Relaxed point defects in Rb2Sn2NH3 (P21/c)

Each is one defect in a periodic cell, named by the atoms that it adds and removes. Nearby atoms may have rearranged, and its site needn't be the most stable one. Unless it was free, the lattice is the bulk crystal's, which may come from another functional.

In in place of one Sn atom (H48InN16Rb32Sn31, charge -1), loosely relaxed in r2SCAN+rVV10:
128
Lattice="9.3191 0 12.413 3.9255 9.3435 -12.511 -3.9255 9.3435 12.511" pbc="T T T"
Sn 5.034 8.575 -8.152
Rb 2.494 11.198 -6.335
H 4.304 8.712 -5.481
N 3.746 8.724 -4.616
H 3.967 7.842 -4.136
Sn 9.367 9.388 -3.997
H 4.084 9.51 -4.038
Sn 3.724 11.998 -2.664
H 6.935 8.84 -2.583
H 5.694 7.82 -2.249
Rb 1.747 8.916 -2.249
H 5.526 9.444 -2.024
Sn 3.069 5.438 -1.878
N 6.182 8.657 -1.905
In 3.013 14.777 -1.822
Sn 11.233 9.521 -1.739
Rb 8.683 6.73 -1.072
Rb 7.966 11.347 -0.9
Rb 0.495 2.831 -0.122
Rb 0.527 12.196 -0.145
Rb 5.234 7.415 0.728
H 2.35 5.286 0.797
H 2.281 14.66 0.813
Rb 4.542 12.032 0.92
Sn 1.998 9.177 1.628
N 1.793 5.274 1.663
N 1.778 14.64 1.717
N 7.071 10.046 1.763
H 7.73 9.265 1.87
H 1.997 6.166 2.134
Rb 11.528 9.812 2.141
H 7.561 10.888 2.094
H 2.146 4.509 2.249
H 2.006 15.532 2.176
Sn 7.387 4.68 2.258
H 2.171 13.877 2.279
Sn 7.417 14.024 2.264
H 6.322 9.868 2.447
Sn 9.534 6.669 2.561
Sn 1.756 1.991 3.601
Sn 1.724 11.33 3.592
H 4.936 5.175 3.688
H 4.967 14.513 3.71
H 9.133 9.199 3.913
Sn 3.878 9.334 3.88
H 9.311 10.851 4.039
Rb -0.259 14.48 4.007
Rb -0.228 5.119 4.063
H 3.715 6.205 4.062
H 3.735 15.539 4.051
H 3.539 4.585 4.308
H 3.558 13.919 4.297
N 4.206 5.363 4.39
Sn 1.127 8.556 4.385
N 4.221 14.699 4.395
Sn 9.265 4.481 4.522
N 9.51 9.952 4.499
Sn 9.292 13.825 4.533
Rb 6.695 7.282 5.217
Rb 6.743 16.655 5.186
Rb 6.007 2.69 5.394
H 8.965 9.968 5.373
Rb 6.055 12.041 5.383
Rb -1.463 11.152 6.153
Rb 10.782 7.511 6.271
H 0.4 8.727 7.049
Rb 3.263 16.022 7.017
Rb 3.234 6.598 7.059
Rb 2.593 11.367 7.213
Rb 2.564 2.107 7.258
Sn 0.024 4.864 7.888
N -0.162 8.743 7.913
Sn 0.033 14.188 7.882
N 5.13 4.003 8.014
Sn 8.205 10.123 8.029
N 5.104 13.321 8.017
H 5.785 4.787 8.131
H 5.765 14.103 8.11
H 5.615 3.164 8.359
Rb 9.557 4.193 8.396
H 0.013 7.833 8.367
H 5.593 12.485 8.365
Rb 9.598 13.542 8.433
Sn 5.45 9.339 8.519
H 0.214 9.484 8.516
H 4.365 4.177 8.689
H 4.357 13.511 8.7
Sn 7.608 7.353 8.826
Sn 7.575 16.694 8.811
H 2.992 8.85 9.938
Sn -0.228 12.017 9.856
Sn 1.911 14.019 10.148
Sn 1.908 4.714 10.154
H 7.163 4.829 10.167
H 7.155 14.166 10.16
H 7.306 3.174 10.285
H 1.783 7.804 10.323
Rb -2.194 8.846 10.259
H 7.301 12.51 10.28
H 1.582 9.429 10.534
N 2.26 8.663 10.637
N 7.506 13.402 10.749
N 7.525 4.065 10.75
Sn 7.32 9.524 10.78
Rb 4.733 6.677 11.428
H 6.98 4.058 11.624
H 6.953 13.394 11.617
Rb 4.073 11.286 11.653
Rb 8.825 6.517 12.542
Rb 8.87 15.849 12.494
Rb 1.259 7.316 13.226
Rb 0.639 11.959 13.476
Sn -1.927 9.188 14.121
Sn 6.251 3.902 14.286
N 3.148 10.033 14.292
Sn 6.23 13.258 14.275
H 3.801 9.244 14.375
Rb 7.615 9.824 14.655
H 3.638 10.861 14.655
H 2.394 9.832 14.964
Sn 5.641 6.668 15.072
H 5.232 9.174 16.414
Sn -0.051 9.297 16.367
H 5.354 10.834 16.536
N 5.581 9.943 16.998
H 5.037 9.943 17.872
Rb 6.883 7.452 18.835
Sn 4.296 10.098 20.527

In in place of one Sn atom (H48InN16Rb32Sn31, charge +1), relaxed in r2SCAN+rVV10:
128
Lattice="9.3191 0 12.413 3.9255 9.3435 -12.511 -3.9255 9.3435 12.511" pbc="T T T"
Sn 5.055 8.584 -8.109
Rb 2.538 11.276 -6.25
H 4.331 8.802 -5.411
N 3.777 8.819 -4.543
H 3.94 7.898 -4.108
Sn 9.367 9.287 -3.96
H 4.186 9.528 -3.925
H 6.895 8.85 -2.541
Sn 3.64 12.072 -2.375
H 5.677 7.817 -2.164
Rb 1.67 8.877 -2.216
In 2.722 14.808 -2.001
Sn 3.06 5.487 -1.874
H 5.49 9.437 -1.943
N 6.161 8.667 -1.842
Sn 11.251 9.54 -1.731
Rb 8.688 6.713 -1.055
Rb 8.04 11.193 -0.763
Rb 0.494 2.863 -0.116
Rb 0.378 12.155 -0.028
H 2.331 5.31 0.773
Rb 5.213 7.346 0.782
H 2.276 14.566 0.774
Rb 4.599 11.82 1.169
N 1.793 5.297 1.652
Sn 1.965 9.153 1.66
N 1.776 14.585 1.671
N 7.104 9.953 1.891
H 7.767 9.17 1.964
H 2 6.194 2.112
H 2.019 15.482 2.111
H 2.171 4.541 2.235
Rb 11.541 9.851 2.168
H 7.595 10.788 2.237
Sn 7.378 14.007 2.203
Sn 7.452 4.696 2.258
H 2.149 13.824 2.252
Sn 9.581 6.699 2.563
H 6.366 9.75 2.581
Sn 1.747 2.007 3.549
Sn 1.717 11.32 3.639
H 5.012 5.155 3.672
H 4.953 14.519 3.682
Sn 3.834 9.282 3.925
Rb -0.255 5.158 3.959
H 3.759 6.169 3.986
H 9.261 9.21 3.988
Rb -0.22 14.508 4.044
H 3.723 15.548 4.031
H 9.385 10.868 4.101
H 3.594 4.547 4.229
N 4.247 5.334 4.338
H 3.549 13.929 4.286
Sn 1.072 8.548 4.405
N 4.212 14.709 4.371
Sn 9.301 4.54 4.537
Sn 9.249 13.842 4.484
N 9.602 9.981 4.577
Rb 6.777 7.331 5.174
Rb 6.699 16.641 5.213
Rb 6.133 2.668 5.285
H 9.025 9.99 5.431
Rb 6 12.03 5.4
Rb -1.502 11.265 6.104
Rb 10.815 7.53 6.299
Rb 3.388 6.624 6.959
H 0.311 8.873 7.022
Rb 3.267 15.958 7.02
Rb 2.77 1.924 7.069
Rb 2.55 11.382 7.258
N 5.266 3.923 7.931
N -0.268 8.901 7.875
Sn 0.023 14.239 7.901
H 5.915 4.718 8.003
Sn 0.099 5.127 7.96
Sn 8.18 10.108 8.05
N 5.085 13.351 8.03
H 5.744 14.133 8.137
H 5.785 3.091 8.247
Rb 9.343 13.53 8.31
Rb 9.56 4.226 8.398
H -0.036 8.036 8.378
H 0.05 9.694 8.448
H 5.569 12.507 8.366
Sn 5.409 9.377 8.547
H 4.559 4.087 8.659
H 4.334 13.532 8.713
Sn 7.54 7.346 8.815
Sn 7.64 16.702 8.845
Sn 2.01 4.334 9.894
H 2.974 8.743 9.943
Sn -0.24 12.063 9.873
H 1.678 7.742 10.035
H 7.156 4.834 10.147
Sn 1.897 14.059 10.158
H 7.091 14.174 10.187
H 7.315 3.18 10.272
Rb -2.266 9.003 10.264
H 7.22 12.514 10.315
N 2.171 8.49 10.538
H 1.553 9.31 10.506
N 7.517 4.076 10.737
Sn 7.293 9.505 10.797
N 7.457 13.408 10.764
Rb 4.738 6.662 11.394
H 6.961 4.064 11.604
Rb 4.127 11.417 11.647
H 6.942 13.418 11.657
Rb 8.8 6.517 12.513
Rb 8.781 15.895 12.578
Rb 1.236 7.36 13.224
Rb 0.64 12.018 13.474
Sn -1.974 9.152 14.132
N 3.138 10.041 14.221
Sn 6.234 3.926 14.258
H 3.799 9.259 14.311
Sn 6.293 13.263 14.329
H 3.629 10.878 14.564
Rb 7.573 9.793 14.668
H 2.398 9.848 14.912
Sn 5.575 6.679 15.047
H 5.133 9.238 16.396
Sn -0.042 9.343 16.351
H 5.341 10.886 16.528
N 5.523 9.982 16.986
H 4.981 10.002 17.862
Rb 6.81 7.568 18.728
Sn 4.237 10.143 20.526

In in place of one Sn atom (H48InN16Rb32Sn31, atomic moments summing to 0.4 μB), loosely relaxed in r2SCAN+rVV10:
128
Lattice="9.3191 0 12.413 3.9255 9.3435 -12.511 -3.9255 9.3435 12.511" pbc="T T T"
Sn 5.032 8.569 -8.142
Rb 2.501 11.227 -6.314
H 4.303 8.733 -5.467
N 3.751 8.747 -4.597
H 3.949 7.847 -4.136
Sn 9.374 9.342 -3.993
H 4.122 9.501 -4.003
H 6.935 8.825 -2.576
Sn 3.746 11.996 -2.557
H 5.701 7.799 -2.23
Rb 1.72 8.89 -2.237
H 5.524 9.422 -2.009
Sn 3.062 5.452 -1.88
N 6.186 8.643 -1.894
In 2.893 14.754 -1.883
Sn 11.245 9.532 -1.737
Rb 8.693 6.71 -1.069
Rb 8 11.286 -0.853
Rb 0.499 2.835 -0.12
Rb 0.474 12.172 -0.085
Rb 5.231 7.383 0.747
H 2.347 5.291 0.788
H 2.278 14.655 0.834
Rb 4.559 11.945 1.038
Sn 1.987 9.156 1.637
N 1.799 5.28 1.66
N 1.765 14.637 1.728
N 7.082 10.029 1.798
H 7.744 9.248 1.888
H 2.007 6.174 2.126
Rb 11.531 9.823 2.144
H 7.572 10.869 2.135
H 2.162 4.518 2.245
H 1.983 15.53 2.192
Sn 7.407 4.686 2.261
H 2.151 13.873 2.295
Sn 7.402 14.03 2.253
H 6.342 9.837 2.489
Sn 9.541 6.685 2.562
Sn 1.748 1.999 3.591
Sn 1.727 11.33 3.612
H 4.953 5.176 3.686
H 4.972 14.514 3.709
H 9.165 9.204 3.927
Sn 3.868 9.329 3.891
Rb -0.238 5.135 4.015
H 3.722 6.204 4.036
H 9.323 10.859 4.049
Rb -0.263 14.482 4.036
H 3.739 15.541 4.048
H 3.549 4.584 4.287
H 3.563 13.922 4.299
N 4.212 5.365 4.376
Sn 1.107 8.549 4.385
N 4.225 14.703 4.393
Sn 9.274 4.489 4.519
N 9.529 9.964 4.515
Sn 9.278 13.833 4.506
Rb 6.73 7.298 5.2
Rb 6.732 16.656 5.195
Rb 6.048 2.687 5.357
H 8.972 9.977 5.381
Rb 6.043 12.037 5.389
Rb -1.469 11.191 6.142
Rb 10.781 7.504 6.273
Rb 3.291 6.633 7.018
H 0.378 8.769 7.042
Rb 3.268 15.991 7.021
Rb 2.609 2.02 7.183
Rb 2.582 11.382 7.221
Sn 0.061 4.95 7.917
N -0.186 8.785 7.904
Sn 0.035 14.204 7.896
N 5.166 3.976 7.994
Sn 8.208 10.12 8.034
N 5.101 13.323 8.025
H 5.822 4.762 8.095
H 5.762 14.105 8.119
H 5.659 3.138 8.332
Rb 9.563 4.205 8.394
H 0.01 7.888 8.371
H 5.588 12.484 8.37
Rb 9.504 13.538 8.372
Sn 5.445 9.349 8.535
H 0.172 9.543 8.497
H 4.421 4.153 8.684
H 4.354 13.512 8.709
Sn 7.576 7.347 8.818
Sn 7.589 16.693 8.82
H 3.001 8.83 9.95
Sn -0.225 12.018 9.859
Sn 1.943 4.601 10.058
Sn 1.911 14.02 10.144
H 7.161 4.829 10.158
H 1.761 7.789 10.215
H 7.147 14.17 10.167
H 7.311 3.173 10.279
Rb -2.227 8.908 10.262
H 7.286 12.512 10.285
H 1.578 9.396 10.524
N 2.238 8.612 10.607
N 7.522 4.067 10.744
N 7.505 13.404 10.749
Sn 7.323 9.525 10.794
Rb 4.756 6.696 11.435
H 6.972 4.057 11.615
H 6.965 13.4 11.627
Rb 4.094 11.329 11.658
Rb 8.821 6.519 12.527
Rb 8.819 15.877 12.54
Rb 1.249 7.341 13.23
Rb 0.632 11.982 13.477
Sn -1.943 9.173 14.121
Sn 6.248 3.904 14.278
N 3.144 10.034 14.279
Sn 6.253 13.254 14.294
H 3.801 9.25 14.371
H 3.633 10.869 14.631
Rb 7.605 9.813 14.66
H 2.394 9.84 14.958
Sn 5.623 6.68 15.064
H 5.206 9.187 16.41
Sn -0.053 9.322 16.371
H 5.357 10.844 16.536
N 5.568 9.948 16.998
H 5.02 9.956 17.87
Rb 6.857 7.5 18.783
Sn 4.277 10.127 20.535

One Sn vacancy (H48N16Rb32Sn31), relaxed in r2SCAN+rVV10:
127
Lattice="9.3191 0 12.413 -5.3936 9.3435 -24.9241 5.3936 9.3435 24.9241" pbc="T T T"
Sn 0.006 9.383 -16.382
H -2.495 8.819 -14.994
Sn 1.92 9.526 -14.148
Rb -0.658 6.76 -13.436
Rb -1.329 11.328 -13.268
N -2.258 10.051 -10.651
H -1.597 9.278 -10.536
Rb 2.21 9.849 -10.252
H -1.779 10.892 -10.314
Sn -1.94 14.05 -10.163
Sn -1.857 4.652 -10.131
Sn 0.236 6.703 -9.807
H -0.187 9.215 -8.474
H -0.046 10.865 -8.373
N 0.175 9.982 -7.901
Sn -0.079 13.901 -7.882
Sn -0.02 4.535 -7.827
H -0.368 9.997 -7.03
Rb 2.424 11.309 -6.449
H 4.664 9.013 -6.098
Rb 1.334 7.537 -6.008
N 3.988 8.87 -5.339
H 4.2 7.953 -4.934
H 4.192 9.559 -4.609
Rb 0.242 4.182 -3.958
Rb 0.207 13.569 -4.005
Sn 3.687 11.997 -2.72
H 5.576 7.814 -2.254
Rb 1.752 8.885 -2.204
H 5.425 9.432 -2.023
N 6.069 8.644 -1.909
Sn 3.023 14.75 -1.871
Sn 3.07 5.473 -1.832
Rb 0.478 2.835 -0.055
Rb 0.473 12.18 -0.101
H 2.303 5.281 0.826
Rb 5.228 7.395 0.773
H 2.306 14.614 0.774
Rb 4.532 11.991 0.947
Rb 4.462 2.637 0.986
N 1.743 5.263 1.686
Sn 1.992 9.193 1.652
N 1.821 14.656 1.679
H 2.132 15.538 2.103
H 1.96 6.145 2.162
H 2.17 13.881 2.249
H 2.092 4.49 2.266
H 6.313 9.871 2.441
Sn 1.683 11.372 3.609
Sn 1.719 1.939 3.686
H 4.969 5.231 3.706
H 4.994 14.363 3.787
Sn 3.861 9.413 3.921
H 3.738 6.258 4.024
Sn 3.358 18.314 4.135
H 3.551 4.644 4.243
H 3.771 15.368 4.168
H 3.588 13.745 4.336
N 4.212 5.418 4.372
Sn 1.108 8.588 4.39
N 4.25 14.514 4.478
Rb 6.687 7.297 5.221
Rb 6.668 16.711 5.152
Rb 5.924 2.614 5.327
Rb 6.071 12.057 5.453
Rb 3.239 6.657 7.001
Rb 3.442 15.849 7.128
Rb 2.588 11.417 7.245
Rb 2.631 2.176 7.261
N 5.139 4.016 7.982
H 5.804 4.791 8.048
Sn 8.194 10.126 8.079
N 5.114 13.26 8.114
H 5.785 14.028 8.203
H 5.635 3.182 8.314
H 5.602 12.412 8.422
Sn 5.431 9.34 8.564
H 4.428 4.214 8.694
H 4.4 13.44 8.829
Sn 7.511 16.697 8.797
Sn 7.574 7.353 8.86
H 2.941 8.873 10.028
H 7.167 4.82 10.196
H 7.154 14.187 10.21
H 7.313 3.172 10.318
H 7.308 12.54 10.325
N 7.53 4.062 10.779
Sn 7.318 9.524 10.822
N 7.523 13.428 10.79
Rb 4.716 6.722 11.468
H 6.983 4.057 11.647
H 6.978 13.415 11.659
Rb 4.059 11.257 11.823
Rb 8.847 15.835 12.454
Rb 8.81 6.509 12.557
Sn 6.217 3.926 14.312
Sn 6.337 13.285 14.38
H 3.515 9.229 14.547
Rb 7.611 9.823 14.68
H 3.326 10.829 14.828
Sn 5.589 6.707 15.064
Rb 9.07 5.132 16.425
H 5.232 9.229 16.425
Rb 9.197 14.758 16.432
H 5.378 10.88 16.523
N 5.588 9.997 17
H 5.035 10.017 17.864
Rb 7.872 11.277 18.506
Rb 6.837 7.56 18.781
H 9.659 8.767 19.465
Sn 9.309 4.891 20.306
N 9.113 8.77 20.333
Sn 9.381 14.313 20.34
H 9.34 7.885 20.798
H 9.462 9.537 20.913
Sn 9.039 12.067 22.224
Sn 11.189 4.682 22.564
Sn 11.218 13.991 22.637
Rb 7.082 8.889 22.672
H 11.046 7.84 22.787
H 10.858 9.45 23.033
N 11.525 8.679 23.13
Rb 10.485 7.374 25.737
Sn 7.288 9.162 26.576
N 12.17 10.003 26.866
H 11.402 9.789 27.518
Sn 13.556 10.118 32.939
